Relaxed structures from a DFT study of CH2C(CH2)NH adsorbed on Ni-terminated δ-Ni2Si(100) (axes b < a < c)

They can include metastable forms and reference structures, such as a clean host or a free molecule. Learned potentials proposed many of the starting structures, and made any amorphous part.

A slab (C3H5NNi48Si24), relaxed in rev-vdW-DF2 with the first 32 atoms held:
81
Lattice="10.2355 0 0 -0.551 10.2207 0 0 0 22.5" pbc="T T F"
Ni 0.311 1.679 6
Ni 7.85 4.234 6
Ni 5.154 6.789 6
Ni 2.457 9.344 6
Ni 4.737 0.949 6.646
Ni 2.041 3.504 6.646
Ni 9.58 6.059 6.646
Ni 6.883 8.614 6.646
Si 9.008 0.055 6.872
Si 6.311 2.61 6.872
Si 3.615 5.165 6.872
Si 0.918 7.72 6.872
Si 2.542 1.332 7.232
Si -0.155 3.887 7.232
Si 7.384 6.443 7.232
Si 4.687 8.998 7.232
Ni 8.507 2.226 7.459
Ni 5.81 4.782 7.459
Ni 3.114 7.337 7.459
Ni 0.417 9.892 7.459
Ni 6.777 0.401 8.104
Ni 4.081 2.956 8.104
Ni 1.384 5.511 8.104
Ni 8.923 8.067 8.104
Ni 0.762 2.154 8.508
Ni 8.3 4.709 8.508
Ni 5.604 7.264 8.508
Ni 2.907 9.819 8.508
Ni 9.268 0.329 9.154
Ni 6.571 2.884 9.154
Ni 3.874 5.439 9.154
Ni 1.178 7.994 9.154
Si 9.831 6.321 9.233
Si 4.998 1.218 9.345
Si 2.303 3.77 9.351
Si 7.135 8.897 9.355
Si 8.732 2.45 9.788
Si 6.048 5.014 9.783
Si 3.345 7.581 9.785
Si 0.631 10.151 9.789
Ni 2.78 1.581 9.931
Ni 0.084 4.13 9.905
Ni 7.621 6.697 9.885
Ni 4.915 9.238 9.928
Ni 7.176 0.822 10.529
Ni 4.498 3.396 10.532
Ni 1.83 5.943 10.562
Ni 9.292 8.54 10.572
Ni 5.175 6.803 11.043
Ni 2.481 9.39 11.046
Ni 0.378 1.78 11.072
Ni 7.916 4.247 11.077
Ni 9.62 6.039 11.427
Ni 4.717 0.927 11.575
Ni 1.966 3.562 11.601
Ni 6.867 8.545 11.592
Si 0.899 7.74 11.962
Ni 8.482 2.104 12.2
Ni 5.808 4.722 12.222
Si 3.595 5.105 12.181
Si 7.383 6.374 12.163
Ni 0.362 9.909 12.228
Si 2.522 1.353 12.256
Si 6.258 2.512 12.294
Si 9.942 3.892 12.28
Ni 3.108 7.321 12.261
Si 4.67 8.975 12.251
Si 8.362 10.091 12.356
Ni 6.731 0.33 12.905
Ni 4.044 2.932 12.875
Ni 1.415 5.671 13.006
Ni 8.969 7.8 12.966
N 0.079 4.375 14.041
H 0.715 3.717 14.507
C 0.167 5.696 14.58
C 9.238 6.59 14.571
H 8.32 6.034 14.798
C 1.459 6.067 15.032
H 9.377 7.42 15.283
H 2.17 5.303 15.358
H 1.601 7.063 15.451

A slab (C3H5NNi48Si24), relaxed in rev-vdW-DF2 with the first 32 atoms held:
81
Lattice="10.2355 0 0 -0.551 10.2207 0 0 0 22.5" pbc="T T F"
Ni 0.311 1.679 6
Ni 7.85 4.234 6
Ni 5.154 6.789 6
Ni 2.457 9.344 6
Ni 4.737 0.949 6.646
Ni 2.041 3.504 6.646
Ni 9.58 6.059 6.646
Ni 6.883 8.614 6.646
Si 9.008 0.055 6.872
Si 6.311 2.61 6.872
Si 3.615 5.165 6.872
Si 0.918 7.72 6.872
Si 2.542 1.332 7.232
Si -0.155 3.887 7.232
Si 7.384 6.443 7.232
Si 4.687 8.998 7.232
Ni 8.507 2.226 7.459
Ni 5.81 4.782 7.459
Ni 3.114 7.337 7.459
Ni 0.417 9.892 7.459
Ni 6.777 0.401 8.104
Ni 4.081 2.956 8.104
Ni 1.384 5.511 8.104
Ni 8.923 8.067 8.104
Ni 0.762 2.154 8.508
Ni 8.3 4.709 8.508
Ni 5.604 7.264 8.508
Ni 2.907 9.819 8.508
Ni 9.268 0.329 9.154
Ni 6.571 2.884 9.154
Ni 3.874 5.439 9.154
Ni 1.178 7.994 9.154
Si 9.846 6.327 9.322
Si 7.138 8.894 9.305
Si 4.989 1.229 9.357
Si 2.303 3.769 9.351
Si 0.649 10.141 9.747
Si 8.743 2.475 9.764
Si 6.03 5.036 9.775
Si 3.352 7.58 9.79
Ni 0.081 4.126 9.94
Ni 7.636 6.718 9.893
Ni 4.922 9.251 9.919
Ni 2.771 1.569 9.957
Ni 4.496 3.405 10.537
Ni 1.826 5.932 10.526
Ni 7.184 0.851 10.562
Ni 9.395 8.55 10.627
Ni 7.869 4.35 11.006
Ni 0.319 1.599 11.117
Ni 5.239 6.86 11.058
Ni 2.399 9.357 11.07
Ni 9.561 6.05 11.545
Ni 6.91 8.642 11.525
Ni 4.694 0.867 11.59
Ni 1.987 3.449 11.579
Ni 8.422 2.312 12.11
Si 0.889 7.624 12.134
Si 8.946 0.073 12.17
Si 6.169 2.521 12.217
Ni 5.772 4.758 12.222
Si 7.369 6.434 12.211
Ni 3.119 7.279 12.213
Si 4.675 8.954 12.241
Si 2.488 1.274 12.275
Si -0.173 3.886 12.278
Si 3.529 5.055 12.277
Ni 0.385 9.789 12.573
Ni 4.007 2.886 12.894
Ni 1.342 5.475 12.887
Ni 6.677 0.344 12.999
Ni 8.876 7.945 13.005
N 8.361 0.207 14.045
H 8.637 1.095 14.481
C 8.66 9.374 14.549
C -0.157 9.716 14.575
H 0.603 0.549 14.808
C 8.119 8.113 14.875
H 7.034 8.029 14.957
H 0.483 9.024 15.133
H 8.716 7.421 15.474

A slab (C3H5NNi48Si24), relaxed in rev-vdW-DF2 with the first 32 atoms held:
81
Lattice="10.2355 0 0 -0.551 10.2207 0 0 0 22.5" pbc="T T F"
Ni 0.311 1.679 6
Ni 7.85 4.234 6
Ni 5.154 6.789 6
Ni 2.457 9.344 6
Ni 4.737 0.949 6.646
Ni 2.041 3.504 6.646
Ni 9.58 6.059 6.646
Ni 6.883 8.614 6.646
Si 9.008 0.055 6.872
Si 6.311 2.61 6.872
Si 3.615 5.165 6.872
Si 0.918 7.72 6.872
Si 2.542 1.332 7.232
Si -0.155 3.887 7.232
Si 7.384 6.443 7.232
Si 4.687 8.998 7.232
Ni 8.507 2.226 7.459
Ni 5.81 4.782 7.459
Ni 3.114 7.337 7.459
Ni 0.417 9.892 7.459
Ni 6.777 0.401 8.104
Ni 4.081 2.956 8.104
Ni 1.384 5.511 8.104
Ni 8.923 8.067 8.104
Ni 0.762 2.154 8.508
Ni 8.3 4.709 8.508
Ni 5.604 7.264 8.508
Ni 2.907 9.819 8.508
Ni 9.268 0.329 9.154
Ni 6.571 2.884 9.154
Ni 3.874 5.439 9.154
Ni 1.178 7.994 9.154
Si 4.981 1.213 9.252
Si 7.152 8.874 9.317
Si 2.285 3.785 9.361
Si 9.847 6.327 9.355
Si 8.748 2.48 9.729
Si 6.038 5.036 9.772
Si 3.34 7.577 9.791
Si 0.645 10.142 9.806
Ni 2.768 1.58 9.917
Ni 7.631 6.686 9.931
Ni 4.938 9.252 9.886
Ni 0.082 4.132 9.954
Ni 1.805 5.953 10.543
Ni 9.363 8.497 10.534
Ni 7.271 0.833 10.608
Ni 4.412 3.449 10.564
Ni 7.914 4.238 11.036
Ni 5.214 6.878 11.024
Ni 0.198 1.718 11.116
Ni 2.52 9.379 11.077
Ni 4.762 0.932 11.458
Ni 6.89 8.625 11.548
Ni 2.02 3.423 11.614
Ni 9.563 6.035 11.589
Si 6.294 2.636 11.763
Si 8.968 0.02 12.2
Si 2.548 1.299 12.225
Ni 5.777 4.811 12.173
Ni 3.113 7.268 12.232
Si 4.684 8.967 12.198
Ni 0.413 9.854 12.228
Si -0.195 3.844 12.281
Si 3.523 5.024 12.29
Si 7.384 6.442 12.262
Si 0.872 7.634 12.3
Ni 8.361 2.212 12.575
Ni 1.34 5.446 12.899
Ni 8.9 8.051 12.887
Ni 6.722 0.307 13.016
Ni 4.24 2.807 12.989
C 7.395 2.283 14.419
N 4.946 1.945 14.528
H 7.193 3.359 14.486
C 6.217 1.449 14.69
H 4.274 1.252 14.874
C 6.439 0.067 15.011
H 8.274 1.969 14.998
H 5.034 9.675 15.309
H 6.845 9.999 15.453

A slab (C3H5NNi48Si24), relaxed in rev-vdW-DF2 with the first 32 atoms held:
81
Lattice="10.2355 0 0 -0.551 10.2207 0 0 0 22.5" pbc="T T F"
Ni 0.311 1.679 6
Ni 7.85 4.234 6
Ni 5.154 6.789 6
Ni 2.457 9.344 6
Ni 4.737 0.949 6.646
Ni 2.041 3.504 6.646
Ni 9.58 6.059 6.646
Ni 6.883 8.614 6.646
Si 9.008 0.055 6.872
Si 6.311 2.61 6.872
Si 3.615 5.165 6.872
Si 0.918 7.72 6.872
Si 2.542 1.332 7.232
Si -0.155 3.887 7.232
Si 7.384 6.443 7.232
Si 4.687 8.998 7.232
Ni 8.507 2.226 7.459
Ni 5.81 4.782 7.459
Ni 3.114 7.337 7.459
Ni 0.417 9.892 7.459
Ni 6.777 0.401 8.104
Ni 4.081 2.956 8.104
Ni 1.384 5.511 8.104
Ni 8.923 8.067 8.104
Ni 0.762 2.154 8.508
Ni 8.3 4.709 8.508
Ni 5.604 7.264 8.508
Ni 2.907 9.819 8.508
Ni 9.268 0.329 9.154
Ni 6.571 2.884 9.154
Ni 3.874 5.439 9.154
Ni 1.178 7.994 9.154
Si 2.293 3.764 9.279
Si 9.828 6.34 9.331
Si 5.005 1.206 9.352
Si 7.139 8.892 9.361
Si 3.359 7.598 9.723
Si 8.742 2.468 9.785
Si 6.05 5.026 9.775
Si 0.655 10.129 9.803
Ni 2.778 1.567 9.918
Ni 0.091 4.153 9.906
Ni 7.615 6.696 9.937
Ni 4.922 9.247 9.961
Ni 7.201 0.842 10.538
Ni 9.33 8.53 10.536
Ni 4.537 3.33 10.552
Ni 1.798 6.054 10.595
Ni 7.908 4.275 11.04
Ni 5.136 6.843 11.047
Ni 0.354 1.733 11.058
Ni 2.508 9.242 11.11
Ni 2.029 3.494 11.496
Ni 4.667 0.927 11.6
Ni 9.579 6.042 11.561
Ni 6.855 8.579 11.595
Si 3.6 5.142 11.791
Si 2.521 1.339 12.245
Ni 8.469 2.192 12.223
Si 6.221 2.512 12.239
Si -0.179 3.862 12.228
Ni 5.813 4.754 12.184
Si 0.88 7.658 12.205
Ni 0.395 9.878 12.225
Si 7.383 6.425 12.275
Si 4.647 8.959 12.292
Si 8.384 10.197 12.293
Ni 3.109 7.22 12.613
Ni 6.725 0.352 12.889
Ni 1.343 5.388 12.945
Ni 8.913 8.022 12.89
Ni 4.026 3.032 12.998
N 3.963 4.232 14.491
C 2.996 5.189 14.649
C 3.336 6.61 14.574
H 4.89 4.639 14.675
C 1.627 4.774 14.806
H 4.397 6.83 14.752
H 1.472 3.716 15.027
H 2.664 7.278 15.128
H 0.966 5.46 15.348

A slab (C3H5NNi48Si24), relaxed in rev-vdW-DF2 with the first 32 atoms held:
81
Lattice="10.2355 0 0 -0.551 10.2207 0 0 0 22.5" pbc="T T F"
Ni 0.311 1.679 6
Ni 7.85 4.234 6
Ni 5.154 6.789 6
Ni 2.457 9.344 6
Ni 4.737 0.949 6.646
Ni 2.041 3.504 6.646
Ni 9.58 6.059 6.646
Ni 6.883 8.614 6.646
Si 9.008 0.055 6.872
Si 6.311 2.61 6.872
Si 3.615 5.165 6.872
Si 0.918 7.72 6.872
Si 2.542 1.332 7.232
Si -0.155 3.887 7.232
Si 7.384 6.443 7.232
Si 4.687 8.998 7.232
Ni 8.507 2.226 7.459
Ni 5.81 4.782 7.459
Ni 3.114 7.337 7.459
Ni 0.417 9.892 7.459
Ni 6.777 0.401 8.104
Ni 4.081 2.956 8.104
Ni 1.384 5.511 8.104
Ni 8.923 8.067 8.104
Ni 0.762 2.154 8.508
Ni 8.3 4.709 8.508
Ni 5.604 7.264 8.508
Ni 2.907 9.819 8.508
Ni 9.268 0.329 9.154
Ni 6.571 2.884 9.154
Ni 3.874 5.439 9.154
Ni 1.178 7.994 9.154
Si 2.295 3.76 9.226
Si 7.142 8.887 9.349
Si 4.991 1.219 9.396
Si 9.833 6.339 9.368
Si 8.741 2.458 9.789
Si 6.046 5.025 9.775
Si 3.329 7.592 9.788
Si 0.644 10.117 9.78
Ni 2.768 1.571 9.944
Ni 0.091 4.138 9.892
Ni 7.61 6.686 9.932
Ni 4.926 9.25 9.933
Ni 7.174 0.851 10.542
Ni 9.313 8.477 10.52
Ni 4.535 3.371 10.554
Ni 1.769 5.977 10.578
Ni 7.923 4.282 11.018
Ni 5.194 6.865 11.033
Ni 2.533 9.426 11.044
Ni 0.374 1.693 11.074
Ni 2.083 3.49 11.415
Ni 9.594 6.001 11.613
Ni 6.879 8.611 11.584
Ni 4.624 0.983 11.674
Si 3.619 5.197 11.966
Ni 0.415 9.762 12.137
Ni 8.479 2.205 12.215
Si -0.128 3.826 12.182
Ni 5.858 4.794 12.181
Ni 3.081 7.358 12.226
Si 6.239 2.547 12.257
Si 7.404 6.457 12.266
Si 4.678 9.026 12.265
Si 8.43 10.219 12.28
Si 2.422 1.35 12.427
Si 0.855 7.534 12.392
Ni 6.761 0.382 12.891
Ni 4.077 3.151 12.922
Ni 8.908 8.034 12.907
Ni 1.476 5.254 13.008
N 2.02 1.811 14.131
H 1.008 1.799 14.302
C 2.639 3.006 14.575
C 1.819 4.219 14.724
C 4.013 2.96 14.914
H 0.81 3.995 15.101
H 4.445 1.987 15.154
H 2.311 4.986 15.34
H 4.456 3.829 15.402
